Relaxed crystal structures

Y2PdSb2 (P63mc), relaxed in r2SCAN:
{"group": "P6_3mc", "cell": {"a": 4.527, "c": 14.412}, "sites": [["Y", "2b", "1/3", "2/3", 0], ["Y", "2b", "1/3", "2/3", 0.2639], ["Pd", "2a", 0, 0, 0.0949], ["Sb", "2a", 0, 0, 0.3876], ["Sb", "2b", "1/3", "2/3", 0.6441]]}

Y2PdSb2 (P-4m2), relaxed in r2SCAN:
{"group": "P-4m2", "cell": {"a": 4.502, "c": 6.535}, "sites": [["Pd", "1a", 0, 0, 0], ["Y", "2g", 0, 0.5, 0.2769], ["Sb", "2g", 0, 0.5, 0.7534]]}
